Relaxed structures from a DFT study of a free-standing (001) film of 6 cation layers cut from polar orthorhombic (Pca21) HfO2; polar axis c, 1×2 cell, with 2 × (OH⁻ added on the positive face and H⁺ added on the negative face), doped with 2 La for Hf and 1 O vacancy per 52 Å² cell

They can include metastable forms, forms that only their symmetry keeps from distorting, and reference structures, such as a clean host or a free molecule. Many lattices were held, and may come from another functional. Learned potentials proposed many of the starting structures, and made any amorphous part.

A film (4 H, 22 Hf, 2 La and 49 O atoms), relaxed in r2SCAN+rVV10:
77
Lattice="5.0147 0 0 0 10.4495 0 0 0 30.5" pbc="T T F"
H 1.297 1.977 6.999
O 1.923 1.342 7.378
O 2.482 4.191 7.433
H 3.244 4.81 7.385
O 4.441 6.025 8.048
O 0.387 8.642 8.149
O 0.075 3.258 8.274
O 4.149 0.647 8.644
Hf 3.307 2.494 8.673
Hf 0.972 4.947 8.725
Hf 0.96 0.008 8.762
Hf 3.823 7.728 8.866
O 2.149 6.546 9.711
O 2.557 9.202 9.732
O 1.961 1.381 9.978
O 2.472 3.912 9.969
O 0.198 4.674 10.65
O 4.483 7.24 10.646
O 0.26 9.861 10.711
O 4.298 2.138 10.777
Hf 3.478 0.3 11.093
Hf 1.29 8.099 11.119
Hf 3.409 5.405 11.182
Hf 1.098 2.839 11.266
O 2.609 9.242 12.334
O 2.093 1.398 12.449
O 2.124 6.64 12.361
O 2.522 4.03 12.471
O 4.43 5.907 13.046
O 0.277 8.512 13.025
O 4.406 0.694 13.129
O 0.217 3.307 13.146
Hf 3.553 7.701 13.648
Hf 1.148 10.303 13.636
Hf 3.473 2.479 13.708
Hf 1.151 5.106 13.728
O 2.093 1.286 14.941
O 2.149 6.524 14.937
O 2.543 9.121 14.883
O 2.561 3.891 14.973
O 0.208 4.571 15.516
O 4.516 7.239 15.488
O 0.22 9.829 15.525
O 4.448 1.968 15.721
Hf 3.449 0.165 16.068
Hf 3.523 5.465 16.188
Hf 1.216 8.071 16.229
Hf 1.183 2.872 16.259
O 2.713 9.288 17.437
O 2.254 1.383 17.494
O 2.554 4.103 17.483
O 2.248 6.713 17.516
O 4.671 5.955 17.84
O 0.321 8.728 18.016
O 0.273 3.381 18.084
Hf 3.526 2.581 18.663
Hf 3.731 7.658 18.706
Hf 1.236 5.197 18.893
Hf 1.455 10.264 18.899
O 4.694 0.884 18.979
O 2.922 3.901 20.017
O 2.913 9.088 19.983
O 2.386 1.323 20.097
O 2.548 6.431 20.069
O 0.039 6.884 20.127
O 0.494 4.377 20.655
O 0.606 9.703 20.772
Hf 3.951 0.282 20.985
Hf 3.875 5.371 21.187
La 1.521 7.872 21.667
La 1.705 2.831 21.882
O 4.473 1.854 22.016
O 4.377 6.91 22.647
O 2.917 9.857 22.614
O 2.755 4.699 22.658
H 4.106 6.555 23.501
H 3.232 10.111 23.484

A film (4 H, 22 Hf, 2 La and 49 O atoms), relaxed in r2SCAN+rVV10:
77
Lattice="5.0147 0 0 0 10.4495 0 0 0 30.6" pbc="T T F"
H 1.596 1.873 6.998
O 2.211 1.244 7.403
H 3.51 4.725 7.406
O 2.748 4.106 7.457
O 4.709 5.936 8.075
O 0.63 8.573 8.132
O 0.341 3.17 8.29
O 4.423 0.573 8.737
Hf 3.573 2.418 8.703
Hf 1.237 4.857 8.753
Hf 1.238 10.362 8.786
Hf 4.096 7.641 8.89
O 2.418 6.461 9.74
O 2.82 9.109 9.738
O 2.221 1.305 10.001
O 2.74 3.828 9.993
O 0.471 4.584 10.676
O 4.758 7.153 10.669
O 0.537 9.748 10.722
O 4.56 2.088 10.83
Hf 3.771 0.222 11.095
Hf 1.569 8.004 11.147
Hf 3.685 5.318 11.207
Hf 1.382 2.754 11.305
O 2.894 9.152 12.35
O 2.398 6.547 12.4
O 2.378 1.301 12.461
O 2.791 3.96 12.496
O 4.732 0.611 13.054
O 4.711 5.808 13.061
O 0.565 8.407 13.064
O 0.537 3.234 13.235
Hf 3.788 2.362 13.688
Hf 3.821 7.615 13.683
Hf 1.446 10.202 13.651
Hf 1.427 5.048 13.773
O 2.423 1.181 14.94
O 2.843 9.031 14.941
O 2.856 3.815 14.98
O 2.423 6.424 14.964
O 4.782 7.051 15.471
O 0.465 9.761 15.49
O 4.735 1.904 15.566
O 0.505 4.5 15.762
Hf 1.511 2.685 16.104
Hf 3.767 0.129 16.247
Hf 1.432 7.991 16.174
Hf 3.761 5.395 16.289
O 2.252 1.35 17.463
O 2.695 3.906 17.533
O 2.379 6.625 17.497
O 2.708 9.229 17.532
O 0.263 8.486 17.792
O 4.651 0.808 18.028
O 4.666 5.924 18.122
Hf 1.417 5.125 18.706
Hf 1.239 10.177 18.704
Hf 3.504 2.315 18.919
Hf 3.712 7.75 18.903
O 0.252 3.421 19.026
O 2.034 1.159 19.989
O 4.845 9.351 20.024
O 2.573 3.823 20.123
O 1.991 6.405 20.105
O 2.361 8.954 20.104
O 4.416 6.914 20.697
O 4.355 1.741 20.789
Hf 1.011 2.75 20.999
Hf 0.956 8.02 21.227
La 3.318 5.26 21.808
La 3.499 10.34 21.768
O 0.458 4.349 22.024
O 2.075 1.945 22.64
O 0.378 9.308 22.615
O 2.241 7.264 22.776
H 1.722 2.143 23.511
H 1.943 7.655 23.602

A film (4 H, 22 Hf, 2 La and 49 O atoms), relaxed in r2SCAN+rVV10:
77
Lattice="5.0147 0 0 0 10.4495 0 0 0 30.6" pbc="T T F"
H 1.568 1.937 6.982
O 2.176 1.309 7.401
H 3.467 4.797 7.418
O 2.706 4.177 7.471
O 4.667 6.003 8.053
O 0.563 8.648 8.187
O 0.307 3.236 8.316
Hf 3.53 2.499 8.717
O 4.373 0.641 8.762
Hf 1.19 4.937 8.762
Hf 1.198 10.447 8.796
Hf 4.018 7.691 8.883
O 2.352 6.533 9.746
O 2.766 9.185 9.713
O 2.18 1.393 9.991
O 2.708 3.916 10.015
O 0.417 4.676 10.682
O 4.679 7.235 10.67
O 4.537 2.138 10.837
O 0.531 9.875 10.783
Hf 3.731 0.293 11.064
Hf 1.485 8.063 11.147
Hf 1.333 2.855 11.307
Hf 3.633 5.395 11.265
O 2.841 9.221 12.278
O 2.382 1.393 12.421
O 2.308 6.629 12.4
O 2.742 4.028 12.537
O 4.644 5.915 13.118
O 0.438 8.526 13.1
O 0.434 3.304 13.172
O 4.637 0.625 13.258
Hf 1.487 10.329 13.505
Hf 3.686 7.699 13.718
Hf 3.728 2.444 13.799
Hf 1.357 5.076 13.794
O 2.512 9.112 14.811
O 2.187 1.302 14.938
O 2.39 6.373 14.961
O 2.779 3.856 15.072
O 4.723 2.071 15.597
O 4.411 7.409 15.638
O 0.479 4.665 15.714
La 3.771 0.046 16.299
Hf 1.462 2.749 16.308
Hf 3.709 5.425 16.295
La 1.343 7.924 16.587
O 0.844 10.188 17.205
O 2.848 4.006 17.623
O 2.653 1.473 17.809
O 2.524 6.433 17.784
O 0.43 3.226 18.077
O 4.897 6.159 18.126
O 3.076 9.064 18.122
Hf 1.382 4.962 18.778
Hf 3.806 2.62 19.115
Hf 1.632 10.344 19.059
Hf 3.736 7.526 19.254
O 0.521 8.571 19.477
O 0.016 0.985 19.88
O 2.434 3.788 20.138
O 2.231 6.301 20.223
O 2.59 1.326 20.351
O 4.916 3.932 20.617
O 2.771 9.073 20.682
O 4.608 6.699 21.07
Hf 1.181 7.903 21.399
Hf 3.345 5.076 21.486
Hf 1.378 2.521 21.643
Hf 3.929 0.269 21.651
O 0.246 9.358 22.315
O 4.759 1.837 22.461
O 2.331 3.884 22.695
O 2.308 6.69 22.728
O 2.274 0.813 22.796
H 1.557 0.177 22.969
H 2.055 6.429 23.618

A film (4 H, 22 Hf, 2 La and 49 O atoms), relaxed in r2SCAN+rVV10:
77
Lattice="5.0147 0 0 0 10.4495 0 0 0 31.3" pbc="T T F"
H 1.759 1.583 7.023
O 2.114 1.268 7.859
H 3.223 4.988 8.014
O 2.466 4.379 8.142
O 0.054 8.974 8.163
O 4.779 6.166 8.491
O 0.022 3.426 8.813
Hf 3.285 2.621 9.11
Hf 1.061 10.315 9.127
Hf 0.966 5.016 9.547
Hf 4.113 7.763 9.475
O 4.464 0.98 9.58
O 2.563 9.11 9.933
O 2.511 6.46 10.368
O 2.144 1.327 10.49
O 2.666 3.787 10.678
O 0.118 9.181 10.739
O 4.972 6.644 11.034
Hf 3.676 0.191 11.391
O 0.228 4.127 11.377
Hf 1.504 7.907 11.7
Hf 3.613 5.259 11.924
Hf 1.418 2.63 12.044
O 0.231 1.014 12.278
O 2.906 9.17 12.541
O 2.829 1.425 13.018
O 2.227 6.388 12.995
O 2.679 3.885 13.256
O 0.608 8.402 13.428
O 4.657 5.643 13.754
O 0.483 2.987 14.101
La 1.325 0 14.222
La 3.695 7.762 14.401
Hf 1.355 4.985 14.521
Hf 3.636 2.423 14.634
O 4.258 0.415 15.096
O 2.781 3.91 15.803
O 2.204 6.405 15.834
O 2.159 1.472 15.902
O 2.433 9.114 15.969
O 0.334 4.49 16.445
O 4.649 7.218 16.623
Hf 3.612 0.098 17.036
Hf 3.641 5.444 17.077
Hf 1.324 2.829 17.166
Hf 1.393 7.965 17.241
O 4.496 1.956 17.335
O 0.385 9.753 17.691
O 2.693 3.991 18.325
O 2.326 1.223 18.374
O 2.293 6.552 18.426
O 2.852 9.078 18.529
O 4.651 5.928 19.041
O 0.494 3.24 19.205
Hf 3.689 2.422 19.441
Hf 1.441 10.265 19.635
Hf 1.328 5.03 19.699
Hf 3.674 7.607 19.826
O 0.533 8.426 19.968
O 4.669 0.688 20.11
O 2.875 3.845 20.817
O 2.325 1.364 20.898
O 2.317 6.401 20.926
O 2.713 9.175 21.132
O 0.437 4.498 21.624
O 4.54 7.008 21.766
Hf 1.215 7.974 22.035
Hf 3.908 0.37 22.071
Hf 3.593 5.224 22.171
Hf 1.62 2.801 22.265
O 4.857 2.014 22.526
O 0.264 9.552 22.707
O 2.674 4.033 23.447
O 2.302 6.85 23.421
O 2.503 1.15 23.462
H 2.945 1.547 24.222
H 2.027 6.515 24.277

A film (4 H, 22 Hf, 2 La and 49 O atoms), relaxed in r2SCAN+rVV10:
77
Lattice="5.0147 0 0 0 10.4495 0 0 0 30.6" pbc="T T F"
H 3.858 5.205 7.001
H 1.316 2.269 7.54
O 3.71 5.941 7.606
O 2.056 1.618 7.675
O 0.059 3.37 7.916
O 1.31 8.673 8.01
O 4.371 0.351 8.382
La 3.841 8.158 8.52
La 1.149 5.316 8.683
Hf 3.739 2.278 8.836
Hf 1.256 10.432 8.918
O 2.754 3.854 9.879
O 2.483 6.626 10.053
O 2.331 1.281 10.193
O 2.691 9.264 10.151
O 4.935 6.978 10.352
O 4.767 1.868 10.621
O 0.296 9.649 10.633
O 0.365 4.464 10.729
Hf 3.704 5.455 11.241
Hf 1.437 2.834 11.313
Hf 1.436 8.002 11.268
Hf 3.696 0.195 11.375
O 2.789 4.01 12.525
O 2.355 1.396 12.64
O 2.368 6.606 12.573
O 2.786 9.208 12.635
O 4.722 5.95 13.091
O 4.713 0.696 13.203
O 0.451 3.299 13.222
O 0.429 8.523 13.156
Hf 1.395 5.071 13.806
Hf 3.741 7.669 13.837
Hf 3.735 2.458 13.851
Hf 1.401 10.275 13.857
O 2.357 1.241 15.128
O 2.77 3.868 15.088
O 2.37 6.452 15.094
O 2.798 9.073 15.165
O 4.73 7.13 15.644
O 4.69 1.943 15.698
O 0.427 4.569 15.718
O 0.439 9.779 15.69
Hf 1.397 2.798 16.338
Hf 1.397 7.99 16.343
Hf 3.732 0.177 16.359
Hf 3.712 5.424 16.369
O 2.36 1.397 17.62
O 2.759 3.999 17.615
O 2.358 6.632 17.636
O 2.8 9.242 17.771
O 4.738 0.752 18.139
O 0.395 8.477 18.066
O 0.4 3.315 18.22
O 4.651 5.972 18.275
Hf 3.718 2.42 18.846
Hf 1.349 5.094 18.835
Hf 1.351 10.256 18.849
Hf 3.746 7.735 19.024
O 2.334 1.233 20.132
O 2.69 3.822 20.073
O 2.272 6.399 20.133
O 4.954 9.489 20.176
O 2.464 9.101 20.5
O 0.241 4.411 20.833
O 4.739 1.763 20.865
O 4.587 7.026 20.884
Hf 3.758 0.101 21.426
Hf 1.49 2.795 21.364
Hf 3.449 5.289 21.372
Hf 0.953 8.211 21.585
O 2.518 4.02 22.598
O 2.294 1.153 22.653
O 2.245 6.919 22.674
O 4.876 9.433 22.699
H 2.375 1.301 23.599
H 2.141 6.672 23.597

A film (4 H, 22 Hf, 2 La and 49 O atoms), relaxed in r2SCAN+rVV10:
77
Lattice="5.0147 0 0 0 10.4495 0 0 0 30.6" pbc="T T F"
H 1.233 2.714 7.014
H 3.79 10.259 7.518
O 1.384 3.477 7.586
O 3.051 9.608 7.659
O 0.039 0.913 7.891
O 3.797 6.209 7.99
O 0.733 8.34 8.357
La 1.262 5.693 8.495
La 3.953 2.854 8.663
Hf 1.365 10.266 8.817
Hf 3.849 7.97 8.895
O 2.35 1.393 9.856
O 2.619 4.163 10.032
O 2.411 6.802 10.123
O 2.773 9.267 10.176
O 0.169 4.516 10.335
O 4.806 7.192 10.61
O 0.337 9.856 10.6
O 4.736 2.006 10.712
Hf 1.398 2.996 11.223
Hf 3.666 5.543 11.243
Hf 3.668 0.372 11.293
Hf 1.41 8.181 11.356
O 2.311 1.545 12.498
O 2.732 4.15 12.552
O 2.322 6.744 12.605
O 2.755 9.381 12.634
O 0.389 3.489 13.095
O 4.686 6.06 13.121
O 4.658 0.832 13.185
O 0.404 8.678 13.191
Hf 3.703 2.609 13.776
Hf 1.368 5.215 13.826
Hf 3.712 7.804 13.833
Hf 1.364 10.445 13.834
O 2.336 1.405 15.059
O 2.749 4.001 15.082
O 2.351 6.602 15.107
O 2.781 9.227 15.149
O 4.68 2.097 15.632
O 4.711 7.28 15.641
O 0.405 4.709 15.709
O 0.433 9.943 15.688
Hf 3.714 0.339 16.315
Hf 1.374 2.942 16.321
Hf 1.382 8.147 16.331
Hf 3.693 5.571 16.364
O 2.35 1.546 17.579
O 2.737 4.15 17.606
O 2.339 6.786 17.632
O 2.787 9.398 17.749
O 4.725 0.913 18.1
O 0.381 8.626 18.057
O 0.381 3.465 18.205
O 4.63 6.121 18.264
Hf 3.697 2.572 18.826
Hf 1.329 5.247 18.826
Hf 1.329 10.409 18.819
Hf 3.724 7.89 19.007
O 2.311 1.388 20.101
O 2.675 3.977 20.059
O 2.251 6.553 20.125
O 4.938 9.652 20.155
O 2.446 9.255 20.478
O 4.715 1.922 20.841
O 0.222 4.568 20.819
O 4.566 7.185 20.869
Hf 1.469 2.95 21.344
Hf 3.737 0.257 21.402
Hf 3.429 5.445 21.36
Hf 0.934 8.37 21.565
O 2.27 1.307 22.627
O 2.495 4.174 22.582
O 2.224 7.081 22.661
O 4.854 9.592 22.677
H 2.348 1.452 23.574
H 2.119 6.84 23.586
